Relaxed surfaces of Zr6NC2 (P-3m1)

Miller indices refer to the conventional cell with roughly a = 6.6 Å, c = 16.2 Å. A slab's termination, or an adsorbate's site, needn't be the most stable one. Unless it was free, the lattice is the bulk crystal's, which may come from another functional.

A (20-21) slab (32 C, 16 N and 96 Zr atoms), relaxed in r2SCAN with the first 85 atoms held:
144
Lattice="6.6288 0 0 3.3144 32.9262 0 0 0 30.0704" pbc="T T F"
C 3.314 3.682 11.741
Zr 1.576 10.505 11.93
Zr 5.053 10.505 11.93
Zr 3.314 27.012 11.985
Zr 6.629 26.944 12.068
C 1.653 0.83 12.21
C 4.976 0.83 12.21
C 3.314 17.294 12.203
Zr 6.629 7.606 12.34
Zr 3.314 7.503 12.418
Zr 5.053 24.044 12.479
Zr 8.204 24.044 12.479
N 3.314 30.924 12.678
Zr 1.739 4.878 12.877
Zr 4.89 4.878 12.877
Zr 6.629 21.419 12.938
Zr 3.314 21.317 13.016
C 4.968 28.093 13.146
C 8.29 28.093 13.146
C 6.629 11.628 13.153
Zr 3.314 1.979 13.288
Zr 6.629 1.911 13.371
Zr 4.891 18.418 13.426
Zr 8.367 18.418 13.426
C 6.629 25.24 13.615
Zr 4.876 32.127 13.806
Zr 8.382 32.127 13.806
Zr 3.314 15.727 13.874
Zr 6.629 15.635 13.97
N 3.314 5.98 14.091
N 4.972 22.443 14.091
N 8.286 22.443 14.091
Zr 3.314 29.25 14.212
Zr 6.629 29.159 14.309
Zr 1.561 12.758 14.376
Zr 5.068 12.758 14.376
C 3.314 19.645 14.568
Zr 6.629 10.048 14.812
Zr 5.053 26.468 14.756
Zr 8.205 26.468 14.756
Zr 3.314 9.98 14.894
C 6.629 0.331 15.03
C 4.976 16.793 15.036
C 8.282 16.793 15.036
Zr 3.314 23.466 15.244
Zr 6.629 23.569 15.166
Zr 1.739 7.081 15.306
Zr 4.89 7.081 15.306
N 6.629 13.961 15.504
Zr 4.89 20.841 15.703
Zr 8.368 20.841 15.703
Zr 6.629 4.353 15.843
Zr 3.314 4.456 15.765
C 1.653 11.129 15.972
C 4.976 11.129 15.972
C 6.629 27.591 15.979
Zr 3.314 17.942 16.114
Zr 6.629 17.874 16.197
Zr 1.576 1.454 16.252
Zr 5.053 1.454 16.252
C 3.314 8.277 16.441
Zr 1.561 15.164 16.633
Zr 5.068 15.164 16.633
Zr 3.314 31.689 16.7
Zr 6.629 31.598 16.797
N 1.657 5.479 16.918
N 4.972 5.479 16.918
N 3.314 21.942 16.918
Zr 6.629 12.286 17.039
Zr 3.314 12.195 17.135
Zr 5.068 28.721 17.202
Zr 8.19 28.721 17.202
C 6.629 2.682 17.394
Zr 1.738 9.504 17.583
Zr 4.891 9.504 17.583
Zr 6.629 26.011 17.638
Zr 3.314 25.943 17.721
C 6.629 16.293 17.856
C 4.976 32.755 17.863
C 8.282 32.755 17.863
Zr 3.314 6.605 17.993
Zr 6.629 6.502 18.07
Zr 4.89 23.043 18.132
Zr 8.368 23.043 18.132
N 6.629 29.924 18.331
C 3.314 12.73 7.783
Zr 3.314 16.67 8.442
Zr 6.629 16.728 8.428
Zr 1.765 13.798 8.728
Zr 4.864 13.798 8.728
Zr 3.314 11.081 9.112
Zr 6.629 10.987 9.247
C 4.972 17.887 9.39
C 8.286 17.887 9.39
Zr 1.574 8.063 9.713
Zr 5.055 8.063 9.713
N 3.314 14.956 9.866
Zr 3.314 5.353 10.204
Zr 6.629 5.403 10.221
C 1.666 12.137 10.299
C 4.963 12.137 10.299
Zr 1.75 2.468 10.614
Zr 4.878 2.468 10.614
Zr 3.314 18.876 10.584
Zr 6.629 18.873 10.565
C 3.314 28.645 10.624
C 6.629 9.299 10.781
Zr 1.714 16.165 11.01
Zr 4.914 16.165 11.01
Zr 6.629 32.736 11.034
Zr 3.314 32.613 11.146
N 1.658 6.467 11.289
N 4.971 6.467 11.289
Zr 6.629 13.208 11.486
Zr 3.314 13.296 11.453
Zr 4.875 29.732 11.533
Zr 8.383 29.732 11.533
Zr 1.554 3.907 18.538
Zr 5.075 3.907 18.538
Zr 6.629 20.295 18.49
Zr 3.314 20.366 18.563
C 4.98 27.091 18.804
C 8.277 27.091 18.804
Zr 6.629 0.964 18.932
Zr 5.076 17.498 18.929
Zr 8.182 17.498 18.929
Zr 3.314 0.886 19.064
C 3.314 24.246 19.257
N 6.629 4.941 19.406
Zr 5.067 31.103 19.472
Zr 8.191 31.103 19.472
N 4.993 21.449 19.729
N 8.264 21.449 19.729
Zr 6.629 28.231 19.866
Zr 3.314 28.112 19.968
C 6.629 18.579 20.146
Zr 4.874 25.451 20.409
Zr 8.383 25.451 20.409
C 6.629 32.171 20.403
Zr 3.314 22.598 20.759
Zr 6.629 22.467 20.896
Zr 5.095 19.829 21.172
Zr 8.162 19.829 21.172
N 6.629 20.813 22.124

A (10-10) slab (16 C, 8 N and 48 Zr atoms), relaxed in r2SCAN with the first 36 atoms held:
72
Lattice="6.6288 0 0 0 16.211 0 0 0 27.391" pbc="T T F"
Zr 3.314 14.83 11.216
C 3.314 2.707 11.322
Zr 0 6.897 11.327
C 0 10.777 11.327
Zr 0 14.756 11.327
Zr 3.314 6.809 11.422
Zr 1.576 12.185 12.237
Zr 5.053 12.185 12.237
Zr 1.738 4.026 12.331
Zr 4.891 4.026 12.331
N 1.657 8.105 12.284
N 4.972 8.105 12.284
Zr 0 9.402 13.146
Zr 3.314 1.455 13.241
C 3.314 5.434 13.241
Zr 3.314 9.314 13.241
C 0 13.504 13.245
Zr 0 1.381 13.352
C 1.653 2.707 14.2
C 4.976 2.707 14.2
Zr 1.739 6.809 14.15
Zr 4.89 6.809 14.15
Zr 1.561 14.83 14.253
Zr 5.068 14.83 14.253
Zr 3.314 4.026 15.061
N 0 0 15.154
Zr 0 3.974 15.154
N 3.314 8.105 15.154
Zr 0 12.237 15.154
Zr 3.314 12.185 15.248
Zr 1.561 1.381 16.056
Zr 5.068 1.381 16.056
C 1.653 13.504 16.109
C 4.976 13.504 16.109
Zr 1.739 9.402 16.158
Zr 4.89 9.402 16.158
Zr 3.314 1.42 7.718
Zr 0 1.48 7.7
C 3.314 13.637 7.74
C 1.657 2.785 8.439
C 4.972 2.785 8.439
Zr 1.759 14.852 8.478
Zr 4.869 14.852 8.478
Zr 3.314 12.255 9.354
N 3.314 16.192 9.407
Zr 0 3.928 9.457
Zr 3.314 3.956 9.45
Zr 0 12.2 9.507
N 0 8.218 9.728
Zr 1.715 1.373 10.339
Zr 4.913 1.373 10.339
C 1.66 13.503 10.333
C 4.969 13.503 10.333
Zr 1.553 9.37 10.408
Zr 5.076 9.37 10.408
Zr 0 6.734 17.025
Zr 3.314 6.828 17.044
Zr 0 14.806 16.96
C 0 2.64 17.11
C 3.314 10.779 17.054
Zr 3.314 14.703 17.095
Zr 1.541 4.067 17.93
Zr 5.088 4.067 17.93
N 1.655 8.09 17.939
N 4.974 8.09 17.939
Zr 1.749 12.147 17.969
Zr 4.88 12.147 17.969
Zr 0 9.279 18.868
Zr 3.314 9.371 18.856
C 0 5.307 18.971
Zr 1.558 6.759 19.661
Zr 5.071 6.759 19.661

A (01-11) slab (16 C, 8 N and 48 Zr atoms), relaxed in r2SCAN with the first 29 atoms held:
72
Lattice="6.6288 0 0 -3.3144 17.1974 0 0 0 25.3922" pbc="T T F"
C 3.314 14.009 10.689
Zr 3.314 7.14 11.086
Zr 0 7.089 11.205
Zr -1.753 15.595 11.196
Zr 1.753 15.595 11.196
N 0 0 11.585
N -1.657 8.599 11.585
N 1.657 8.599 11.585
Zr 1.561 1.603 11.973
Zr 5.068 1.603 11.973
Zr 3.314 10.108 11.965
Zr 0 10.057 12.083
C 0 3.189 12.481
Zr 3.314 13.452 12.911
Zr 1.576 4.769 12.991
Zr 5.053 4.769 12.991
Zr 0 13.433 13.017
C 0 6.4 13.379
C -1.661 14.965 13.388
C 1.661 14.965 13.388
Zr 3.314 16.497 13.745
Zr 1.575 8 13.777
Zr 5.053 8 13.777
Zr 0 16.465 13.874
N 0 9.557 14.291
Zr 0 2.649 14.707
Zr 3.314 2.617 14.836
Zr -1.575 11.114 14.804
Zr 1.575 11.114 14.804
Zr 1.783 2.933 7.701
Zr 4.846 2.933 7.701
Zr 0 11.642 7.662
Zr 3.314 11.605 7.665
C -1.644 13.109 7.929
C 1.644 13.109 7.929
C 3.314 4.554 7.971
Zr 1.784 6.072 8.549
Zr 4.845 6.072 8.549
Zr 0 14.548 8.5
Zr 3.314 14.567 8.499
N 3.314 7.663 8.829
Zr 3.314 0.753 9.263
Zr 0 0.681 9.431
Zr -1.756 9.163 9.383
Zr 1.756 9.163 9.383
C 1.659 2.213 9.791
C 4.97 2.213 9.791
C 3.314 10.781 9.762
Zr 0 3.745 10.248
Zr 3.314 3.796 10.239
Zr -1.712 12.42 10.197
Zr 1.712 12.42 10.197
C 1.672 4.196 15.23
C 4.957 4.196 15.23
C 0 12.762 15.216
Zr 0 5.713 15.555
Zr -1.58 14.386 15.624
Zr 1.58 14.386 15.624
Zr 3.314 5.689 15.802
C 0 15.941 16.168
Zr 1.79 0.338 16.445
Zr 4.839 0.338 16.445
Zr 0 9.046 16.43
Zr 3.314 9.031 16.372
N 3.314 1.851 17.028
N -1.618 10.424 17.061
N 1.618 10.424 17.061
Zr 1.787 3.438 17.345
Zr 4.841 3.438 17.345
Zr 3.314 11.758 17.319
Zr 0 11.935 17.277
C 3.314 4.811 17.749

A (10-10) slab (16 C, 8 N and 48 Zr atoms), relaxed in r2SCAN with the first 30 atoms held:
72
Lattice="6.6288 0 0 0 16.211 0 0 0 26.4814" pbc="T T F"
Zr 3.314 9.402 11.233
Zr 0 1.455 11.327
C 0 5.434 11.327
Zr 0 9.314 11.327
C 3.314 13.504 11.332
Zr 3.314 1.381 11.438
Zr 1.575 6.809 12.237
Zr 5.053 6.809 12.237
C 1.661 2.707 12.286
C 4.968 2.707 12.286
Zr 1.753 14.83 12.339
Zr 4.876 14.83 12.339
Zr 0 4.026 13.147
N 3.314 0 13.241
Zr 3.314 3.974 13.241
N 0 8.105 13.241
Zr 3.314 12.237 13.241
Zr 0 12.185 13.334
Zr 1.753 1.381 14.142
Zr 4.876 1.381 14.142
Zr 1.575 9.402 14.245
Zr 5.053 9.402 14.245
C 1.661 13.504 14.195
C 4.968 13.504 14.195
Zr 3.314 14.83 15.043
C 3.314 2.707 15.15
Zr 3.314 6.809 15.249
Zr 0 6.897 15.154
C 0 10.777 15.154
Zr 0 14.756 15.154
Zr 0 12.212 7.7
Zr 3.314 12.202 7.665
N 3.314 8.187 7.805
C 1.651 13.5 8.428
C 4.978 13.5 8.428
Zr 1.762 9.361 8.48
Zr 4.866 9.361 8.48
Zr 1.529 1.406 8.641
Zr 5.099 1.406 8.641
Zr 0 14.808 9.323
C 0 2.78 9.376
Zr 3.314 6.874 9.387
C 3.314 10.749 9.387
Zr 3.314 14.751 9.401
Zr 0 6.779 9.547
N 1.663 8.088 10.317
N 4.966 8.088 10.317
Zr 1.583 4.015 10.402
Zr 5.046 4.015 10.402
Zr 1.723 12.157 10.354
Zr 4.906 12.157 10.354
Zr 1.596 12.161 16.043
Zr 5.033 12.161 16.043
Zr 1.724 4.069 16.104
Zr 4.905 4.069 16.104
N 1.647 8.12 16.1
N 4.982 8.12 16.1
C 3.314 5.446 17.04
Zr 3.314 9.332 16.993
Zr 0 9.413 16.967
Zr 3.314 1.494 17.081
C 0 13.417 17.089
Zr 0 1.388 17.403
Zr 1.752 6.822 17.925
Zr 4.877 6.822 17.925
C 1.654 2.769 18.031
C 4.974 2.769 18.031
Zr 1.525 14.721 17.956
Zr 5.104 14.721 17.956
N 0 15.859 18.619
Zr 0 4.182 18.719
Zr 3.314 4.074 18.817

A (20-23) slab (40 C, 20 N and 120 Zr atoms), relaxed in r2SCAN with the first 121 atoms held:
180
Lattice="6.6288 0 0 3.3144 36.7122 0 0 0 31.8977" pbc="T T F"
N 4.972 20.128 11.723
N 8.286 20.128 11.723
Zr 1.753 12.421 11.9
Zr 4.876 12.421 11.9
Zr 6.629 30.699 12.047
Zr 3.314 30.815 11.983
C 3.314 22.937 12.131
Zr 3.314 15.133 12.32
Zr 6.629 15.223 12.262
Zr 4.891 33.513 12.386
Zr 8.367 33.513 12.386
C 6.629 7.436 12.57
C 4.976 25.795 12.564
C 8.282 25.795 12.564
Zr 5.053 18.108 12.763
Zr 8.204 18.108 12.763
Zr 6.629 36.519 12.846
Zr 3.314 36.398 12.888
N 6.629 28.633 12.991
Zr 6.629 20.747 13.135
Zr 3.314 20.868 13.093
Zr 1.739 2.446 13.218
Zr 4.89 2.446 13.218
C 3.314 13.118 13.411
C 4.976 31.471 13.417
C 8.282 31.471 13.417
Zr 4.891 23.753 13.595
Zr 8.367 23.753 13.595
Zr 3.314 5.331 13.719
Zr 6.629 5.421 13.661
C 3.314 34.33 13.85
Zr 6.629 26.568 13.935
Zr 3.314 26.451 13.998
Zr 1.561 8.133 14.082
Zr 5.068 8.133 14.082
N 1.657 0.426 14.258
N 4.972 0.426 14.258
N 6.629 18.782 14.258
Zr 5.068 29.43 14.434
Zr 8.19 29.43 14.434
Zr 3.314 11.113 14.518
Zr 6.629 10.996 14.581
C 3.314 3.234 14.666
Zr 3.314 32.233 14.797
Zr 1.738 13.811 14.921
Zr 4.891 13.811 14.921
Zr 6.629 32.142 14.855
C 1.653 6.092 15.099
C 4.976 6.092 15.099
C 3.314 24.445 15.105
Zr 4.89 35.118 15.298
Zr 8.368 35.118 15.298
Zr 3.314 16.695 15.423
Zr 6.629 16.817 15.381
N 6.629 8.93 15.525
Zr 3.314 1.166 15.628
Zr 6.629 1.044 15.67
Zr 5.053 19.455 15.753
Zr 8.204 19.455 15.753
C 6.629 30.128 15.946
C 1.653 11.769 15.952
C 4.976 11.769 15.952
Zr 1.738 4.05 16.13
Zr 4.891 4.05 16.13
Zr 3.314 22.431 16.196
Zr 6.629 22.34 16.254
C 3.314 14.627 16.385
Zr 3.314 6.748 16.533
Zr 6.629 6.865 16.469
Zr 4.876 25.143 16.616
Zr 8.382 25.143 16.616
N 1.657 17.435 16.793
N 4.972 17.435 16.793
N 3.314 35.791 16.793
Zr 1.561 9.727 16.969
Zr 5.068 9.727 16.969
Zr 3.314 28.005 17.116
Zr 6.629 28.122 17.053
C 6.629 20.244 17.201
Zr 3.314 12.53 17.332
Zr 6.629 12.44 17.39
Zr 5.053 30.82 17.455
Zr 8.205 30.82 17.455
C 3.314 4.742 17.64
C 4.968 23.102 17.634
C 8.29 23.102 17.634
Zr 1.739 15.415 17.833
Zr 4.89 15.415 17.833
Zr 3.314 33.826 17.916
Zr 6.629 33.705 17.958
N 3.314 25.94 18.06
Zr 3.314 18.054 18.205
Zr 6.629 18.175 18.162
Zr 4.89 36.465 18.288
Zr 8.368 36.465 18.288
C 6.629 10.425 18.481
C 4.968 28.778 18.487
C 8.29 28.778 18.487
Zr 3.314 2.728 18.731
Zr 5.053 21.06 18.665
Zr 8.205 21.06 18.665
Zr 6.629 2.638 18.789
C 6.629 31.637 18.92
Zr 3.314 23.875 19.004
Zr 6.629 23.758 19.068
Zr 1.753 5.44 19.151
Zr 4.876 5.44 19.151
N 3.314 16.089 19.328
N 4.972 34.445 19.328
N 8.286 34.445 19.328
Zr 4.876 26.737 19.504
Zr 8.382 26.737 19.504
Zr 6.629 8.42 19.588
C 6.629 0.541 19.736
Zr 3.314 8.303 19.651
Zr 3.314 29.449 19.925
Zr 6.629 29.54 19.867
Zr 1.576 11.118 19.99
Zr 5.053 11.118 19.99
C 1.661 3.399 20.168
C 4.968 3.399 20.168
C 3.314 9.998 7.819
Zr 3.314 8.12 8.723
Zr 6.629 8.167 8.75
Zr 1.757 10.814 9.032
Zr 4.871 10.814 9.032
Zr 6.629 13.865 9.448
Zr 3.314 13.703 9.52
Zr 1.564 16.515 9.866
Zr 5.065 16.515 9.866
C 1.666 8.807 10.082
C 4.963 8.807 10.082
C 6.629 27.119 10.325
N 3.314 11.627 10.449
Zr 3.314 19.428 10.393
Zr 6.629 19.377 10.368
Zr 4.886 22.119 10.724
Zr 8.372 22.119 10.724
C 1.662 14.465 10.876
C 4.966 14.465 10.876
Zr 1.541 6.725 11.062
Zr 5.088 6.725 11.062
Zr 6.629 25.147 11.089
Zr 3.314 25.03 11.186
C 6.629 17.307 11.314
Zr 3.314 9.539 11.498
Zr 6.629 9.468 11.515
Zr 5.067 27.855 11.537
Zr 8.191 27.855 11.537
Zr 6.629 14.04 20.376
Zr 3.314 14.057 20.392
Zr 5.079 32.469 20.387
Zr 8.179 32.469 20.387
N 3.314 6.234 20.619
C 3.314 27.48 20.715
Zr 3.314 35.225 20.677
Zr 1.76 16.837 20.788
Zr 4.869 16.837 20.788
Zr 6.629 35.099 20.762
C 1.659 9.064 21.052
C 4.969 9.064 21.052
Zr 1.559 1.35 21.192
Zr 5.07 1.35 21.192
Zr 3.314 4.152 21.538
C 6.629 11.928 21.464
N 6.629 33.195 21.535
Zr 6.629 4.009 21.599
N 1.655 14.781 21.808
N 4.973 14.781 21.808
Zr 1.754 7.002 22.056
Zr 4.875 7.002 22.056
C 3.314 17.352 22.146
Zr 6.629 9.824 22.396
Zr 3.314 9.707 22.502
Zr 1.557 12.777 22.867
Zr 5.072 12.777 22.867
Zr 6.629 15.381 23.147
Zr 3.314 15.525 23.088
C 3.314 7.731 23.273
N 6.629 13.543 24

A (01-11) slab (16 C, 8 N and 48 Zr atoms), relaxed in r2SCAN with the first 28 atoms held:
72
Lattice="6.6288 0 0 -3.3144 17.1974 0 0 0 25.4254" pbc="T T F"
N 0 9.557 10.704
Zr 0 2.649 11.121
Zr 3.314 2.617 11.25
Zr -1.575 11.114 11.218
Zr 1.575 11.114 11.218
C 1.661 4.149 11.607
C 4.968 4.149 11.607
C 0 12.714 11.616
Zr 0 5.68 11.978
Zr -1.576 14.345 12.004
Zr 1.576 14.345 12.004
Zr 3.314 5.662 12.083
C 0 15.925 12.514
Zr 0 9.056 12.911
Zr 1.753 0.313 13.021
Zr 4.876 0.313 13.021
Zr 3.314 9.005 13.03
N 3.314 1.916 13.41
N -1.657 10.515 13.41
N 1.657 10.515 13.41
Zr 1.753 3.519 13.798
Zr 4.876 3.519 13.798
Zr 0 12.025 13.79
Zr 3.314 11.974 13.908
C 3.314 5.105 14.306
Zr 0 15.368 14.736
Zr 1.738 6.685 14.816
Zr 4.891 6.685 14.816
Zr 3.314 7.358 7.701
Zr 0 7.197 7.756
Zr -1.781 15.681 7.754
Zr 1.781 15.681 7.754
N 0 0.071 8.005
N -1.627 8.705 7.979
N 1.627 8.705 7.979
Zr 1.522 1.558 8.57
Zr 5.107 1.558 8.57
Zr 0 10.092 8.578
Zr 3.314 10.119 8.631
C 0 3.178 8.833
Zr 3.314 13.455 9.286
Zr 1.578 4.734 9.374
Zr 5.051 4.734 9.374
Zr 0 13.401 9.43
C 0 6.365 9.795
C -1.665 14.93 9.814
C 1.665 14.93 9.814
Zr 1.613 7.991 10.244
Zr 5.015 7.991 10.244
Zr 0 16.463 10.272
Zr 3.314 16.507 10.267
Zr 3.314 15.29 14.74
C 3.314 8.338 15.239
C -1.67 16.897 15.224
C 1.67 16.897 15.224
Zr 3.314 1.226 15.548
Zr -1.756 9.952 15.609
Zr 1.756 9.952 15.609
Zr 0 1.175 15.805
N 3.314 11.453 16.159
Zr -1.778 13.027 16.441
Zr 1.778 13.027 16.441
Zr 0 4.603 16.494
Zr 3.314 4.562 16.497
C 3.314 14.536 16.983
C 1.645 6.021 17.083
C 4.984 6.021 17.083
Zr 0 7.494 17.331
Zr 3.314 7.522 17.345
Zr -1.773 16.138 17.345
Zr 1.773 16.138 17.345
C 0 0.297 17.741

A (21-32) slab (40 C, 20 N and 120 Zr atoms), relaxed in r2SCAN with the first 86 atoms held:
180
Lattice="17.5139 0 0 5.0179 16.805 0 0 0 28.5205" pbc="T T F"
Zr 17.538 2.532 11.868
Zr 8.621 2.655 11.904
C 14.383 6.823 11.939
C 16.889 15.22 11.944
Zr 20.115 10.99 11.968
Zr 11.211 11.098 11.996
Zr 3.13 3.673 12.198
Zr 11.936 3.722 12.28
N 8.757 7.844 12.29
N 17.514 7.844 12.29
Zr 5.578 11.966 12.3
Zr 14.384 12.015 12.382
C 0.625 0.469 12.637
Zr 6.303 4.59 12.585
Zr 14.913 4.699 12.613
C 3.131 8.866 12.642
Zr 8.893 13.033 12.676
Zr 17.49 13.157 12.713
Zr 9.36 5.735 12.888
Zr 18.202 5.792 12.976
C 6.284 9.89 12.997
C 15.009 9.897 12.984
Zr 11.807 14.027 12.992
Zr 20.638 14.064 13.098
N 6.875 2.523 13.338
Zr 3.678 6.746 13.318
Zr 12.533 6.653 13.277
N 9.384 10.925 13.338
Zr 15.09 15.105 13.359
Zr 6.236 15.198 13.4
Zr 15.645 7.787 13.578
Zr 6.961 7.824 13.684
C 3.76 11.954 13.692
C 12.484 11.961 13.68
Zr 18.081 16.059 13.7
Zr 9.408 16.116 13.788
C 13.125 4.577 14.04
Zr 18.792 8.694 13.964
Zr 9.876 8.818 14
C 15.637 12.985 14.035
Zr 16.351 0.347 14.064
Zr 7.448 0.456 14.092
Zr 4.385 9.835 14.294
Zr 1.814 1.324 14.396
Zr 13.191 9.885 14.376
N 10.011 14.007 14.386
N 18.768 14.007 14.386
Zr 10.62 1.373 14.478
C 19.394 6.631 14.733
Zr 7.557 10.753 14.681
Zr 16.168 10.861 14.709
C 21.899 15.028 14.738
Zr 5.129 2.391 14.772
Zr 13.726 2.514 14.809
Zr 10.615 11.898 14.984
Zr 8.044 3.385 15.088
Zr 19.456 11.954 15.072
C 7.539 16.052 15.093
C 16.263 16.059 15.08
Zr 16.874 3.422 15.194
N 5.621 0.283 15.434
N 8.13 8.685 15.434
Zr 13.787 12.815 15.373
Zr 4.933 12.908 15.414
Zr 11.327 4.462 15.455
Zr 2.472 4.555 15.496
Zr 16.899 13.949 15.674
C 8.721 1.318 15.776
C 17.51 1.312 15.788
Zr 14.317 5.417 15.796
Zr 8.216 13.986 15.78
Zr 5.645 5.473 15.884
C 11.874 2.343 16.131
C 14.38 10.74 16.136
Zr 20.047 14.856 16.06
Zr 11.13 14.98 16.096
Zr 17.606 6.509 16.16
Zr 8.702 6.618 16.188
Zr 5.639 15.998 16.39
N 6.248 3.364 16.482
N 15.005 3.364 16.482
Zr 3.069 7.486 16.492
Zr 14.445 16.047 16.472
Zr 11.875 7.535 16.574
Zr 3.794 0.11 16.777
Zr 12.404 0.218 16.805
Zr 10.566 14.568 7.74
C 14.442 2.655 8.019
Zr 13.65 15.542 8.054
Zr 16.792 16.6 8.315
Zr 8.18 16.452 8.351
Zr 6.303 0.683 8.616
Zr 14.991 0.757 8.648
C 8.68 14.336 8.847
Zr 9.279 1.68 8.883
Zr 0.728 1.695 8.962
Zr 12.619 2.728 9.147
Zr 3.724 2.905 9.219
N 11.853 15.43 9.304
Zr 15.596 3.664 9.503
C 6.266 16.389 9.515
Zr 6.889 3.783 9.622
Zr 9.443 12.381 9.637
C 14.982 16.461 9.589
C 13.145 0.643 9.883
Zr 18.893 4.829 9.882
Zr 12.384 13.33 9.858
Zr 9.937 4.921 9.954
C 15.67 8.941 10.106
N 16.284 1.623 10.184
Zr 4.325 5.807 10.218
Zr 6.958 14.364 10.222
Zr 15.686 14.378 10.167
N 7.465 1.678 10.25
Zr 13.126 5.832 10.29
Zr 18.624 15.283 10.491
C 1.886 2.705 10.559
Zr 16.26 6.984 10.618
Zr 10.004 15.293 10.615
Zr 7.569 6.838 10.667
C 5.016 3.749 10.897
C 13.77 3.728 10.861
Zr 10.502 7.862 10.9
Zr 13.115 16.388 10.89
Zr 22.007 16.384 10.909
Zr 19.385 7.902 11.001
Zr 11.28 0.507 11.233
Zr 13.863 8.984 11.196
Zr 2.491 0.578 11.279
N 8.112 4.755 11.259
Zr 4.97 9.06 11.31
N 10.654 13.159 11.276
Zr 14.398 1.577 11.573
Zr 5.662 1.673 11.616
C 2.508 5.805 11.594
C 11.246 5.796 11.569
Zr 16.825 9.934 11.559
Zr 8.161 9.968 11.711
Zr 15.016 8.63 16.84
C 18.124 4.382 16.863
Zr 6.363 8.559 16.866
C 20.718 12.83 16.885
Zr 6.888 1.251 17.05
Zr 18.144 9.659 17.137
Zr 15.659 1.304 17.187
C 3.766 5.376 17.208
C 12.494 5.408 17.177
Zr 9.263 9.573 17.202
N 9.383 14.973 17.181
Zr 10.018 2.162 17.458
Zr 3.65 10.722 17.456
Zr 1.128 2.258 17.56
N 6.858 6.448 17.57
Zr 12.6 10.665 17.592
Zr 13.12 3.318 17.775
Zr 4.475 3.314 17.889
C 9.961 7.521 17.858
C 18.767 7.495 17.881
Zr 15.546 11.626 17.878
Zr 18.917 12.699 18.113
Zr 16.251 4.224 18.174
Zr 7.38 4.314 18.198
C 13.159 8.526 18.201
N 7.598 9.253 18.388
Zr 1.854 5.38 18.486
N 16.281 9.568 18.546
Zr 10.681 5.442 18.573
C 16.833 2.252 18.66
Zr 5.022 6.178 18.845
Zr 13.63 6.388 18.906
C 19.428 10.649 18.874
Zr 8.108 7.414 19.093
C 13.889 11.318 19.179
N 5.629 4.276 19.294
Zr 16.987 7.537 19.264
Zr 11.301 8.343 19.443
Zr 19.931 8.521 19.512
Zr 14.451 9.413 19.764
Zr 17.617 10.453 20.076
C 18.175 8.569 20.705
